Relaxed point defects in GeSe2Ba4 (I-42d)

Each is one defect in a periodic cell, named by the atoms that it adds and removes. Nearby atoms may have rearranged, and its site needn't be the most stable one. Unless it was free, the lattice is the bulk crystal's, which may come from another functional.

Ge in place of one Ba atom (Ba31Ge9Se16, charge +2), loosely relaxed in r2SCAN:
56
Lattice="-9.98 9.98 0 9.98 9.98 0 0 9.98 -10.1319" pbc="T T T"
Ge 0.027 10.028 -10.081
Ge -0.043 19.676 -9.669
Ba -3.354 19.331 -9.633
Ba 6.882 19.331 -9.592
Ba 3.222 20.501 -9.521
Ba -6.863 20.654 -9.544
Se 4.064 17.397 -9.034
Se -3.67 12.52 -8.859
Se -6.152 17.475 -8.875
Se -3.845 22.487 -8.875
Ba -3.251 15.681 -8.16
Ba 3.248 14.377 -8.123
Ba 6.857 15.653 -8.116
Ba 3.162 24.268 -8.108
Ge -0.275 17.945 -7.904
Ge 0.08 15.537 -7.555
Ge 0.017 24.878 -7.554
Ba -0.716 11.893 -7.064
Ba 0.618 8.13 -7.039
Ba -0.497 21.594 -6.846
Se -2.467 8.923 -6.356
Se -2.399 18.722 -6.396
Se 2.435 11.349 -6.349
Se 2.63 21.339 -6.313
Ba 3.693 18.035 -5.845
Ba -4.301 11.765 -5.554
Ba 5.655 11.89 -5.624
Ba -5.596 18.119 -5.621
Ge -4.877 15.01 -5.08
Ge 4.943 15.017 -5.069
Ba -8.048 14.335 -4.548
Ba 8.141 15.569 -4.549
Ba 1.857 14.35 -4.368
Ba -1.748 15.679 -4.449
Se 1.231 7.521 -3.823
Se -1.201 22.432 -3.763
Se -1.094 12.445 -3.729
Se 1.248 17.426 -3.59
Ba -1.924 9.276 -3.182
Ba 1.907 10.626 -3.184
Ba 1.874 20.598 -3.057
Ba -1.773 19.301 -3.033
Ge 5.024 9.987 -2.582
Ge -4.966 10.038 -2.497
Ba 4.469 6.833 -2.055
Ba 4.387 16.87 -2.088
Ba 5.591 13.139 -1.97
Ba -4.334 13.183 -1.991
Se -2.434 6.178 -1.314
Se 2.47 3.801 -1.241
Se 2.439 13.527 -1.175
Se -2.396 16.108 -1.228
Ba 0.78 6.721 -0.672
Ba -0.679 3.112 -0.65
Ba 0.712 16.821 -0.458
Ba -0.701 13.091 -0.334

Ge in place of one Ba atom (Ba31Ge9Se16, charge -2, atomic moments summing to 0.8 μB), loosely relaxed in r2SCAN:
56
Lattice="-9.98 9.98 0 9.98 9.98 0 0 9.98 -10.1319" pbc="T T T"
Ge -0.002 10.042 -10.114
Ba -3.147 19.412 -9.656
Ba 6.826 19.367 -9.629
Ba 3.126 20.549 -9.585
Ba -6.829 20.63 -9.574
Se 4.102 17.419 -9.064
Se -6.234 17.465 -8.886
Se -3.923 22.522 -8.906
Se 6.147 22.51 -8.889
Ba 3.143 14.376 -8.126
Ba 6.814 15.63 -8.128
Ba -3.226 15.699 -8.11
Ba 3.117 24.28 -8.132
Ge -0.139 14.731 -7.69
Ge -0.026 24.851 -7.523
Ba -0.642 11.667 -7.085
Ba -0.435 21.297 -7.095
Ba 0.595 8.023 -6.995
Ge 0.818 16.79 -6.96
Se -2.527 8.818 -6.355
Se -2.677 18.869 -6.398
Se 2.5 11.176 -6.344
Se 2.65 21.335 -6.316
Ba 3.762 18.054 -5.842
Ba 5.696 11.871 -5.655
Ba -4.258 11.824 -5.586
Ba -5.688 18.176 -5.625
Ge -4.925 15.035 -5.084
Ge 4.996 15.004 -5.06
Ba -1.711 15.717 -4.611
Ba -8.098 14.314 -4.549
Ba 1.851 14.402 -4.537
Ba 8.146 15.587 -4.511
Se -1.185 12.54 -3.855
Se 1.193 7.491 -3.757
Se -1.173 22.42 -3.838
Se 1.304 17.455 -3.471
Ba -1.867 9.376 -3.092
Ba 1.805 10.659 -3.096
Ba -1.872 19.308 -3.111
Ba 1.832 20.601 -3.066
Ge 4.982 10.028 -2.555
Ge -4.998 10.078 -2.51
Ba 4.341 6.858 -2.086
Ba 4.364 16.886 -2.069
Ba -4.346 13.208 -2.009
Ba 5.593 13.16 -2.003
Se 2.471 3.87 -1.268
Se 2.508 13.81 -1.257
Se -2.461 16.195 -1.317
Se -2.459 6.232 -1.226
Ba -0.649 3.191 -0.608
Ba -0.636 13.26 -0.526
Ba 0.65 16.874 -0.429
Ba 0.649 7.02 -0.222
Ge -0.045 10.164 -0.211

Ge in place of one Ba atom (Ba31Ge9Se16, charge -4), loosely relaxed in r2SCAN:
56
Lattice="-9.98 9.98 0 9.98 9.98 0 0 9.98 -10.1319" pbc="T T T"
Ge 0.022 10.039 -10.13
Ba -3.149 19.379 -9.677
Ba 3.148 20.593 -9.65
Ba 6.855 19.402 -9.612
Ba -6.8 20.634 -9.572
Se 4.148 17.436 -9.073
Se -3.983 22.562 -8.968
Se -3.801 12.567 -8.897
Se -6.214 17.47 -8.931
Ba 3.167 14.4 -8.167
Ba 6.821 15.661 -8.117
Ba 3.234 24.318 -8.118
Ba -2.955 15.891 -8.025
Ge 0.047 14.735 -7.507
Ge 0.02 24.937 -7.514
Ge 0.199 17.192 -7.152
Ba -0.595 11.774 -7.058
Ba -0.229 20.413 -7.138
Ba 0.579 8.1 -7.002
Se -2.481 8.879 -6.359
Se -3.005 18.975 -6.405
Se 2.539 11.174 -6.338
Se 2.728 21.311 -6.323
Ba 3.466 18.015 -5.928
Ba 5.772 11.947 -5.706
Ba -4.212 11.821 -5.603
Ba -5.852 18.144 -5.625
Ge -4.944 15.02 -5.056
Ge 4.98 15.069 -5.091
Ba -8.148 14.262 -4.603
Ba -1.699 15.714 -4.565
Ba 1.853 14.35 -4.517
Ba 8.158 15.591 -4.515
Se 1.18 7.478 -3.769
Se -1.182 12.546 -3.806
Se -1.192 22.424 -3.773
Se 1.336 17.37 -3.389
Ba -1.892 19.287 -3.164
Ba -1.855 9.4 -3.102
Ba 1.807 10.639 -3.081
Ba 1.815 20.574 -3.048
Ge 4.987 10.025 -2.536
Ge -4.999 10.084 -2.505
Ba 4.335 6.856 -2.091
Ba -4.335 13.234 -2.052
Ba 4.387 16.891 -2.105
Ba 5.624 13.165 -1.999
Se 2.474 3.867 -1.293
Se -2.458 16.197 -1.289
Se -2.443 6.209 -1.23
Se 2.522 13.748 -1.224
Ba -0.635 3.199 -0.542
Ba -0.643 13.212 -0.361
Ba 0.651 16.847 -0.376
Ge -0.002 10.14 -0.313
Ba 0.67 6.978 -0.207

Ge in place of one Ba atom (Ba31Ge9Se16, charge +1, atomic moments summing to 0.4 μB), loosely relaxed in r2SCAN:
56
Lattice="-9.98 9.98 0 9.98 9.98 0 0 9.98 -10.1319" pbc="T T T"
Ge 0.026 10.029 -10.084
Ge -0.023 19.704 -9.781
Ba -3.28 19.332 -9.607
Ba 6.874 19.355 -9.584
Ba -6.838 20.624 -9.559
Ba 3.21 20.498 -9.523
Se 4.062 17.384 -9.045
Se -3.659 12.552 -8.856
Se -6.166 17.458 -8.889
Se -3.842 22.483 -8.885
Ba 3.235 14.361 -8.143
Ba 6.849 15.643 -8.12
Ba -3.18 15.738 -8.135
Ba 3.182 24.275 -8.104
Ge -0.021 18.064 -7.721
Ge 0.111 15.51 -7.564
Ge 0.014 24.871 -7.546
Ba -0.679 11.965 -7.079
Ba 0.602 8.143 -7.036
Ba -0.461 21.514 -6.875
Se -2.47 8.921 -6.36
Se -2.509 18.772 -6.401
Se 2.442 11.311 -6.34
Se 2.66 21.348 -6.307
Ba 3.55 17.999 -5.889
Ba -4.281 11.751 -5.556
Ba 5.662 11.876 -5.624
Ba -5.628 18.118 -5.627
Ge -4.875 15.01 -5.079
Ge 4.945 15.023 -5.078
Ba -8.049 14.327 -4.552
Ba 8.141 15.56 -4.56
Ba -1.739 15.691 -4.464
Ba 1.872 14.322 -4.386
Se 1.215 7.498 -3.821
Se -1.2 22.42 -3.783
Se -1.101 12.456 -3.742
Se 1.23 17.394 -3.553
Ba -1.936 9.276 -3.164
Ba 1.88 10.601 -3.141
Ba 1.865 20.581 -3.057
Ba -1.813 19.293 -3.047
Ge 5.005 9.996 -2.563
Ge -4.982 10.053 -2.486
Ba 4.442 6.838 -2.063
Ba 4.379 16.889 -2.098
Ba 5.582 13.142 -1.968
Ba -4.34 13.188 -1.996
Se 2.473 3.797 -1.257
Se -2.458 6.177 -1.31
Se 2.445 13.547 -1.174
Se -2.414 16.121 -1.237
Ba -0.669 3.106 -0.66
Ba 0.716 6.726 -0.626
Ba 0.688 16.804 -0.433
Ba -0.686 13.06 -0.347

Ge in place of one Ba atom (Ba31Ge9Se16, charge -1, atomic moments summing to 0.4 μB), loosely relaxed in r2SCAN:
56
Lattice="-9.98 9.98 0 9.98 9.98 0 0 9.98 -10.1319" pbc="T T T"
Ge 0.061 10.049 -10.101
Ba -3.101 19.304 -9.611
Ba 6.906 19.345 -9.564
Ba 3.217 20.536 -9.608
Ba -6.76 20.571 -9.571
Se 4.03 17.362 -9.094
Se -3.669 12.538 -8.867
Se -6.145 17.428 -8.905
Se -3.838 22.473 -8.887
Ba 3.185 14.274 -8.149
Ba 6.802 15.639 -8.088
Ba -3.116 15.743 -8.137
Ba 3.196 24.26 -8.09
Ge -0.225 17.86 -7.507
Ge 0.011 24.876 -7.528
Ge 0.137 15.332 -7.431
Ba -0.648 11.939 -7.086
Ba 0.663 8.111 -7.012
Ba -0.438 21.328 -7.043
Se -2.333 8.963 -6.344
Se 2.477 11.25 -6.341
Se -2.633 18.785 -6.324
Se 2.646 21.266 -6.337
Ba 2.944 17.863 -6.111
Ba -4.298 11.64 -5.55
Ba 5.683 11.88 -5.628
Ba -5.674 18.078 -5.628
Ge -4.895 14.962 -5.088
Ge 4.936 15.037 -5.136
Ba -8.079 14.283 -4.561
Ba 8.163 15.586 -4.572
Ba -1.734 15.681 -4.467
Ba 1.896 14.237 -4.383
Se 1.246 7.452 -3.793
Se -1.125 12.51 -3.778
Se -1.177 22.417 -3.83
Se 1.148 17.336 -3.469
Ba -1.872 9.348 -3.099
Ba 1.832 10.57 -3.094
Ba -1.83 19.304 -3.059
Ba 1.858 20.556 -3.049
Ge 5.003 10.021 -2.549
Ge -4.983 10.077 -2.446
Ba 4.395 16.892 -2.205
Ba 4.407 6.844 -2.083
Ba -4.343 13.199 -1.995
Ba 5.618 13.161 -1.978
Se 2.473 3.835 -1.279
Se -2.446 6.173 -1.315
Se 2.532 13.723 -1.177
Se -2.44 16.199 -1.224
Ba -0.631 3.141 -0.656
Ba 0.692 6.873 -0.455
Ba -0.637 13.19 -0.433
Ba 0.705 16.821 -0.375
Ge 0.028 10.023 -0.107

Ge in place of one Ba atom (Ba31Ge9Se16, charge -3, atomic moments summing to 0.4 μB), loosely relaxed in r2SCAN:
56
Lattice="-9.98 9.98 0 9.98 9.98 0 0 9.98 -10.1319" pbc="T T T"
Ge -0.018 10.042 -10.101
Ba -3.253 19.458 -9.71
Ba 3.178 20.594 -9.653
Ba 6.827 19.408 -9.607
Ba -6.868 20.697 -9.538
Se 4.131 17.461 -9.085
Se -3.999 22.584 -8.965
Se -6.227 17.499 -8.926
Se 6.109 22.558 -8.919
Ba 3.127 14.453 -8.101
Ba 6.804 15.668 -8.132
Ba -3.122 15.801 -8.097
Ba 3.144 24.319 -8.142
Ge -0.089 14.696 -7.665
Ge -0.002 24.975 -7.527
Ba -0.129 20.201 -7.076
Ba 0.556 8.091 -6.988
Ba -0.595 11.718 -7.044
Ge 0.779 16.862 -6.959
Se -2.558 8.845 -6.353
Se -2.885 18.817 -6.393
Se 2.532 11.15 -6.317
Se 2.749 21.312 -6.321
Ba 3.811 18.057 -5.851
Ba 5.811 11.917 -5.726
Ba -4.2 11.872 -5.619
Ba -5.829 18.156 -5.617
Ge -4.957 15.026 -5.076
Ge 5.028 15.016 -5.054
Ba -8.158 14.271 -4.625
Ba 1.854 14.465 -4.607
Ba -1.736 15.725 -4.604
Ba 8.168 15.568 -4.503
Se -1.196 12.554 -3.811
Se -1.183 22.406 -3.793
Se 1.178 7.494 -3.741
Se 1.313 17.521 -3.494
Ba -1.862 9.384 -3.1
Ba 1.799 10.711 -3.084
Ba -1.892 19.323 -3.072
Ba 1.854 20.654 -3.041
Ge 4.971 10.035 -2.545
Ge -4.974 10.094 -2.495
Ba 4.33 6.866 -2.097
Ba 4.35 16.912 -2.076
Ba -4.35 13.248 -2.049
Ba 5.582 13.189 -2.035
Se 2.446 3.88 -1.288
Se 2.462 13.795 -1.263
Se -2.457 16.19 -1.324
Se -2.47 6.237 -1.237
Ba -0.679 3.201 -0.544
Ba 0.648 16.872 -0.442
Ba 0.65 6.974 -0.257
Ba -0.672 13.208 -0.301
Ge -0.033 10.093 -0.211

Ba in place of one Se atom (Ba33Ge8Se15, charge +2, atomic moments summing to 0.7 μB), relaxed in r2SCAN:
56
Lattice="-9.98 9.98 0 9.98 9.98 0 0 9.98 -10.1319" pbc="T T T"
Ge 9.946 19.959 -10.102
Ge -0.201 20.141 -10.043
Ba -3.131 18.807 -9.572
Ba 6.787 19.408 -9.646
Ba 3.113 20.649 -9.612
Ba -6.905 20.548 -9.5
Se -6.316 17.368 -8.863
Se 3.666 17.548 -8.881
Ba -3.326 22.301 -8.893
Se 6.071 22.436 -8.87
Ba 3.04 14.381 -8.214
Ba 6.788 16.009 -8.175
Ba -3.238 15.47 -8.108
Ba 3.083 24.255 -8.128
Ge -0.209 24.778 -7.705
Ge -0.076 14.984 -7.65
Ba 0.588 8.061 -7.078
Ba -0.636 11.793 -7.072
Ba 0.637 18.059 -7.04
Ba -0.369 21.639 -6.86
Se -2.538 8.843 -6.324
Se 2.438 11.15 -6.28
Se -2.46 18.76 -6.26
Se 2.644 21.086 -6.259
Ba -5.626 18.109 -5.653
Ba -4.274 11.826 -5.602
Ba 4.333 18.106 -5.62
Ba 5.605 11.61 -5.355
Ge 5.041 14.879 -5.359
Ge -5.006 14.964 -5.108
Ba 1.916 14.29 -4.615
Ba 8.127 15.52 -4.597
Ba -1.789 15.654 -4.592
Ba -8.14 14.359 -4.509
Se -1.175 12.508 -3.868
Se 1.145 7.488 -3.821
Se 1.319 17.473 -3.805
Se -1.173 22.416 -3.745
Ba 1.801 10.595 -3.119
Ba -1.879 9.427 -3.001
Ba -1.812 19.287 -3.02
Ba 1.902 20.648 -2.978
Ge 4.943 10.003 -2.497
Ge -4.933 10.093 -2.178
Ba -4.383 13.363 -2.232
Ba 4.336 6.859 -1.971
Ba 5.686 13.143 -1.998
Ba 4.321 16.835 -1.99
Se 2.415 3.9 -1.344
Se -2.523 6.11 -1.3
Se 2.628 13.869 -1.33
Se -2.476 16.22 -1.349
Ba -0.398 13.309 -0.746
Ba 0.616 6.909 -0.556
Ba 0.647 16.876 -0.582
Ba -0.628 3.186 -0.538

Ba in place of one Se atom (Ba33Ge8Se15, charge +4), relaxed in r2SCAN:
56
Lattice="-9.98 9.98 0 9.98 9.98 0 0 9.98 -10.1319" pbc="T T T"
Ge -0.014 9.986 -10.124
Ge -0.285 20.125 -10.069
Ba -3.32 18.43 -9.844
Ba 6.82 19.339 -9.649
Ba 3.086 20.649 -9.594
Ba -6.931 20.535 -9.512
Ba -2.898 21.642 -8.997
Se -6.355 17.364 -8.862
Se 3.643 17.544 -8.882
Se 6.08 22.356 -8.817
Ba 3.006 14.401 -8.136
Ba 6.737 15.907 -8.079
Ba 3.096 24.252 -8.126
Ba -3.236 15.364 -8.047
Ge -0.217 24.782 -7.72
Ge -0.085 15.028 -7.605
Ba 0.579 8.017 -7.089
Ba -0.609 11.764 -7.081
Ba 0.489 18.164 -7.093
Ba -0.299 21.776 -6.691
Se -2.671 19.266 -6.596
Se -2.526 8.818 -6.345
Se 2.523 11.217 -6.333
Se 2.677 21.164 -6.248
Ba -5.657 18.149 -5.651
Ba 4.29 18.197 -5.676
Ba -4.241 11.815 -5.593
Ba 5.574 11.83 -5.305
Ge 4.972 15.043 -5.181
Ge -4.945 14.99 -5.071
Ba 1.868 14.36 -4.596
Ba -8.098 14.384 -4.457
Ba -1.76 15.589 -4.484
Ba 8.118 15.591 -4.544
Se -1.153 12.504 -3.869
Se 1.172 7.511 -3.822
Se 1.181 17.536 -3.85
Se 8.832 12.498 -3.68
Ba 1.827 10.638 -3.163
Ba -1.826 9.461 -3.05
Ba -1.845 19.347 -3.12
Ba 1.912 20.643 -2.966
Ge 4.957 10.019 -2.534
Ge -4.894 10.06 -2.154
Ba -4.387 13.368 -2.206
Ba 4.276 16.712 -2.166
Ba 4.331 6.922 -1.981
Ba 5.707 13.105 -1.87
Se 2.51 3.899 -1.253
Se -2.487 5.931 -1.318
Se 2.633 13.837 -1.312
Se -2.533 16.111 -1.249
Ba -0.358 13.367 -0.75
Ba 0.645 6.902 -0.567
Ba 0.638 16.906 -0.619
Ba -0.591 3.188 -0.514

Ba in place of one Se atom (Ba33Ge8Se15, charge -2), relaxed in r2SCAN:
56
Lattice="-9.98 9.98 0 9.98 9.98 0 0 9.98 -10.1319" pbc="T T T"
Ge 0.06 19.961 -10.119
Ge 9.921 19.957 -10.096
Ba 6.804 19.377 -9.62
Ba 3.168 20.605 -9.589
Ba -3.054 19.077 -9.51
Ba -6.916 20.557 -9.518
Se -6.181 17.375 -8.909
Ba -4.212 22.423 -8.857
Se 6.143 22.457 -8.868
Se 3.832 17.533 -8.843
Ba 6.915 15.873 -8.256
Ba 3.055 14.387 -8.221
Ba 3.136 24.262 -8.16
Ba -3.201 15.544 -8.128
Ge -0.063 14.977 -7.638
Ge 0.027 24.932 -7.617
Ba -0.665 11.797 -7.057
Ba 0.69 18.094 -7.095
Ba 0.618 8.142 -7.042
Ba -0.547 21.743 -7.002
Se -2.517 8.853 -6.289
Se 2.6 21.069 -6.295
Se 2.345 11.071 -6.228
Se -2.405 18.647 -6.225
Ba -5.596 18.133 -5.665
Ba 4.357 18.093 -5.619
Ba 5.555 11.604 -5.515
Ba -4.315 11.835 -5.512
Ge 5.004 14.878 -5.31
Ge -4.986 14.986 -5.096
Ba 1.87 14.288 -4.613
Ba -8.148 14.388 -4.562
Ba 8.12 15.518 -4.644
Ba -1.801 15.632 -4.571
Se 1.159 7.494 -3.798
Se -1.176 12.499 -3.826
Se 1.335 17.477 -3.809
Se -1.181 22.43 -3.788
Ba -1.857 9.398 -2.972
Ba 1.828 10.599 -3.031
Ba -1.797 19.291 -3.035
Ba 1.893 20.66 -3
Ge 5.004 9.982 -2.513
Ge -4.953 10.073 -2.278
Ba 5.654 13.121 -2.06
Ba -4.394 13.329 -2.088
Ba 4.372 6.823 -1.957
Ba 4.36 16.841 -1.986
Se 2.355 3.893 -1.377
Se -2.401 16.304 -1.389
Se -2.513 6.127 -1.328
Se 2.579 13.843 -1.338
Ba 0.617 6.812 -0.58
Ba -0.58 13.178 -0.59
Ba -0.672 3.162 -0.544
Ba 0.712 16.86 -0.539

Ba in place of one Se atom (Ba33Ge8Se15, charge +3, atomic moments summing to 0.3 μB), relaxed in r2SCAN:
56
Lattice="-9.98 9.98 0 9.98 9.98 0 0 9.98 -10.1319" pbc="T T T"
Ge -0.006 9.999 -10.122
Ge -0.269 20.122 -10.087
Ba -3.272 18.441 -9.841
Ba 6.83 19.33 -9.639
Ba 3.081 20.64 -9.603
Ba -6.908 20.554 -9.52
Se -6.34 17.382 -8.865
Se 3.658 17.542 -8.888
Ba -2.955 21.633 -8.887
Se 6.058 22.35 -8.812
Ba 3.075 14.393 -8.153
Ba 6.724 15.814 -8.169
Ba -3.256 15.362 -8.061
Ba 3.098 24.265 -8.121
Ge -0.199 24.781 -7.7
Ge -0.096 15.022 -7.614
Ba 0.575 8.028 -7.092
Ba -0.617 11.782 -7.081
Ba 0.498 18.136 -7.101
Ba -0.288 21.76 -6.689
Se -2.651 19.229 -6.552
Se -2.523 8.819 -6.344
Se 2.51 11.197 -6.328
Se 2.686 21.157 -6.25
Ba -5.661 18.151 -5.651
Ba 4.307 18.187 -5.681
Ba -4.241 11.831 -5.572
Ba 5.569 11.825 -5.281
Ge 4.964 15.041 -5.173
Ge -4.958 15.003 -5.062
Ba 1.852 14.366 -4.606
Ba 8.107 15.594 -4.569
Ba -8.108 14.404 -4.469
Ba -1.778 15.608 -4.519
Se -1.165 12.519 -3.86
Se 1.191 17.543 -3.856
Se 1.161 7.521 -3.827
Se 8.801 12.498 -3.688
Ba 1.821 10.644 -3.145
Ba -1.847 19.34 -3.094
Ba -1.815 9.465 -3.043
Ba 1.909 20.653 -2.968
Ge 4.944 10.018 -2.524
Ge -4.901 10.031 -2.18
Ba 4.282 16.709 -2.17
Ba -4.37 13.328 -2.117
Ba 4.352 6.891 -1.988
Ba 5.696 13.098 -1.865
Se 2.478 3.9 -1.297
Se -2.491 5.933 -1.332
Se 2.606 13.84 -1.308
Se -2.48 16.247 -1.312
Ba -0.409 13.365 -0.727
Ba 0.652 6.897 -0.568
Ba 0.661 16.914 -0.623
Ba -0.583 3.197 -0.518

Ba in place of one Se atom (Ba33Ge8Se15, charge +1, atomic moments summing to 0.4 μB), loosely relaxed in r2SCAN:
56
Lattice="-9.98 9.98 0 9.98 9.98 0 0 9.98 -10.1319" pbc="T T T"
Ge -0.037 9.986 -10.1
Ge -0.194 20.124 -10.055
Ba 6.801 19.41 -9.655
Ba -3.161 18.825 -9.592
Ba 3.121 20.638 -9.606
Ba -6.863 20.543 -9.526
Se -6.311 17.38 -8.865
Se 3.66 17.541 -8.852
Ba -2.941 22.361 -8.918
Se 6.076 22.439 -8.869
Ba 3.072 14.346 -8.2
Ba -3.234 15.481 -8.078
Ba 6.751 16.027 -8.147
Ba 3.079 24.26 -8.13
Ge -0.224 24.794 -7.708
Ge -0.067 14.973 -7.641
Ba 0.6 8.064 -7.079
Ba -0.655 11.794 -7.082
Ba 0.62 18.048 -7.04
Ba -0.391 21.646 -6.841
Se -2.529 8.857 -6.322
Se 2.416 11.133 -6.299
Se -2.477 18.712 -6.276
Se 2.633 21.123 -6.249
Ba -4.274 11.837 -5.593
Ba -5.622 18.127 -5.64
Ba 4.323 18.16 -5.581
Ba 5.592 11.695 -5.494
Ge 5.002 14.947 -5.263
Ge -5.008 14.977 -5.088
Ba 1.882 14.308 -4.609
Ba 8.122 15.532 -4.594
Ba -1.82 15.646 -4.561
Ba -8.14 14.358 -4.497
Se -1.171 12.504 -3.884
Se 1.124 7.479 -3.822
Se 1.264 17.472 -3.807
Se -1.186 22.426 -3.735
Ba 1.813 10.583 -3.134
Ba -1.872 9.434 -2.994
Ba -1.862 19.284 -3.046
Ba 1.858 20.622 -2.981
Ge 4.943 9.972 -2.515
Ge -4.972 10.028 -2.294
Ba -4.432 13.292 -2.159
Ba 5.706 13.109 -2.017
Ba 4.319 16.774 -2.024
Ba 4.353 6.824 -1.931
Se 2.391 3.888 -1.328
Se -2.52 6.119 -1.286
Se 2.655 13.851 -1.328
Se -2.471 16.257 -1.328
Ba -0.371 13.304 -0.789
Ba 0.62 6.897 -0.557
Ba 0.64 16.89 -0.581
Ba -0.65 3.183 -0.519

Ba in place of one Se atom (Ba33Ge8Se15, charge -1, atomic moments summing to 0.4 μB), loosely relaxed in r2SCAN:
56
Lattice="-9.98 9.98 0 9.98 9.98 0 0 9.98 -10.1319" pbc="T T T"
Ge 9.923 19.943 -10.098
Ge -0.021 19.989 -10.094
Ba 6.787 19.396 -9.638
Ba 3.139 20.627 -9.597
Ba -3.077 18.979 -9.452
Ba -6.912 20.527 -9.524
Se -6.218 17.351 -8.909
Ba -4.007 22.469 -8.884
Se 6.123 22.45 -8.872
Se 3.768 17.56 -8.849
Ba 3.071 14.387 -8.241
Ba 6.903 15.961 -8.234
Ba -3.207 15.512 -8.118
Ba 3.123 24.252 -8.146
Ge -0.065 14.977 -7.65
Ge -0.013 24.917 -7.625
Ba -0.655 11.806 -7.064
Ba 0.684 18.074 -7.062
Ba 0.617 8.128 -7.048
Ba -0.52 21.727 -6.954
Se -2.524 8.863 -6.298
Se 2.388 11.107 -6.259
Se 2.612 21.079 -6.29
Se -2.391 18.609 -6.188
Ba -5.594 18.135 -5.678
Ba 4.354 18.093 -5.616
Ba 5.607 11.591 -5.494
Ba -4.305 11.833 -5.529
Ge 5.027 14.877 -5.342
Ge -4.987 14.982 -5.118
Ba 1.89 14.29 -4.63
Ba -8.145 14.398 -4.56
Ba 8.124 15.519 -4.616
Ba -1.805 15.619 -4.562
Se 1.143 7.503 -3.807
Se -1.148 12.485 -3.836
Se 1.352 17.471 -3.803
Se -1.177 22.423 -3.771
Ba 1.821 10.602 -3.067
Ba -1.867 9.407 -2.959
Ba -1.796 19.287 -3.011
Ba 1.89 20.667 -3.018
Ge 4.987 9.988 -2.508
Ge -4.963 10.073 -2.27
Ba 5.647 13.129 -2.052
Ba -4.445 13.352 -2.142
Ba 4.355 16.843 -1.992
Ba 4.384 6.822 -1.944
Se 2.336 3.887 -1.387
Se -2.404 16.316 -1.381
Se -2.519 6.122 -1.314
Se 2.575 13.847 -1.343
Ba 0.614 6.829 -0.578
Ba -0.551 13.186 -0.595
Ba 0.695 16.841 -0.555
Ba -0.664 3.155 -0.542

Ba in place of one Ge atom (Ba33Ge7Se16, charge +2, atomic moments summing to 0.7 μB), loosely relaxed in r2SCAN:
56
Lattice="-9.98 9.98 0 9.98 9.98 0 0 9.98 -10.1319" pbc="T T T"
Ge 0.013 19.968 -10.12
Ba -3.106 19.323 -9.758
Ba -6.631 20.571 -9.588
Ba 3.066 20.688 -9.629
Ba 6.494 19.335 -9.538
Se -3.776 12.543 -8.857
Se -6.196 17.403 -8.877
Se 3.757 17.511 -8.866
Se -3.775 22.511 -8.91
Ba 3.152 14.363 -8.129
Ba -3.175 15.7 -8.089
Ba 6.897 15.66 -8.136
Ba 3.231 24.241 -8.032
Ge 0.011 15.025 -7.512
Ge 0.041 24.894 -7.518
Ba 0.604 8.098 -6.98
Ba -0.656 11.878 -6.992
Ba 0.619 18.161 -7.042
Ba -0.641 21.795 -7.01
Se -2.666 18.834 -6.636
Se -2.482 8.844 -6.359
Se 2.461 11.167 -6.397
Se 2.556 21.171 -6.388
Ba 5.542 11.872 -5.684
Ba -5.756 18.101 -5.656
Ba -4.271 11.846 -5.607
Ba 4.405 18.142 -5.63
Ge 5.025 14.997 -5.053
Ge -4.924 15.009 -4.992
Ba -8.097 14.369 -4.487
Ba 1.891 14.415 -4.504
Ba -1.739 15.512 -4.449
Ba 8.183 15.463 -4.446
Se 1.194 7.478 -3.791
Se -1.164 12.452 -3.761
Se 1.081 17.61 -3.637
Ba -2.253 19.116 -3.633
Se -1.119 22.227 -3.585
Ba 2.066 20.747 -3.253
Ba -1.813 9.278 -3.126
Ba 1.801 10.644 -3.113
Ge -4.917 10.014 -2.572
Ge 4.905 9.989 -2.549
Ba 4.392 6.812 -1.993
Ba -4.325 13.138 -2.007
Ba 5.679 13.084 -1.978
Ba 4.348 16.859 -2.007
Se -2.461 6.215 -1.256
Se 2.52 3.809 -1.247
Se 2.507 13.724 -1.241
Se -2.352 16.521 -1.206
Ba -0.409 19.45 -0.923
Ba 0.73 6.929 -0.546
Ba -0.696 13.014 -0.514
Ba -0.639 3.457 -0.357
Ba 0.87 16.37 -0.362

Ba in place of one Ge atom (Ba33Ge7Se16, charge +4, atomic moments summing to 0.6 μB), relaxed in r2SCAN:
56
Lattice="-9.98 9.98 0 9.98 9.98 0 0 9.98 -10.1319" pbc="T T T"
Ba -5.711 20.68 -9.83
Ba 6.753 19.259 -9.653
Ba -8.91 20.403 -9.695
Ba -2.668 19.1 -9.58
Ba 3.218 20.647 -9.611
Se -6.825 17.715 -9.008
Se 3.832 17.439 -8.921
Se -3.374 22.4 -8.865
Se 6.224 22.433 -8.924
Ba 6.766 15.552 -8.155
Ba 3.013 14.271 -8.098
Ba -3.249 15.597 -8.067
Ba 3.071 24.373 -8.11
Ge -0.089 14.998 -7.642
Ge -0.049 24.952 -7.527
Ba 0.696 18.124 -7.033
Ba -0.657 21.829 -6.961
Ba 0.548 8.029 -6.757
Ba -0.947 12.014 -6.754
Se 2.28 11.109 -6.636
Se -2.53 8.838 -6.389
Se -2.516 18.718 -6.364
Se 2.485 21.117 -6.411
Ba -4.456 11.778 -5.672
Ba 5.494 11.779 -5.684
Ba 4.374 18.049 -5.671
Ba -5.699 18.13 -5.696
Ge 4.922 14.898 -5.089
Ge -5.03 14.968 -5.087
Ba -8.19 14.3 -4.475
Ba 1.789 14.379 -4.489
Ba 8.062 15.534 -4.506
Ba -1.867 15.689 -4.487
Se 1.207 7.428 -3.717
Se 1.136 17.494 -3.691
Se -1.134 22.417 -3.689
Se -1.23 12.549 -3.643
Ba 1.929 20.604 -3.298
Ba -1.939 19.316 -3.222
Ba -1.875 9.334 -3.118
Ba 1.777 10.634 -3.122
Ge -4.943 9.989 -2.67
Ge 4.95 10.021 -2.643
Ba 4.303 6.978 -2.054
Ba 5.539 13.158 -2.093
Ba -4.303 13.289 -2.144
Ba 4.28 16.866 -1.991
Se -2.575 16.287 -1.255
Se -2.513 6.205 -1.248
Se 2.465 13.814 -1.243
Se -7.645 13.12 -1.047
Ba 0.762 6.834 -0.525
Ba -0.633 12.959 -0.479
Ba 0.544 16.44 -0.526
Ba -0.971 3.438 -0.45
Ge 0.199 9.906 -0.074
